Relaxed crystal structures

DyFe5B2 (Immm), relaxed in r2SCAN:
{"group": "Immm", "cell": {"a": 3.267, "b": 6.599, "c": 8.696}, "sites": [["Dy", "2a", 0, 0, 0], ["Fe", "2d", 0.5, 0, 0.5], ["Fe", "8l", 0, 0.1847, 0.3388], ["B", "4j", 0.5, 0, 0.2502]]}
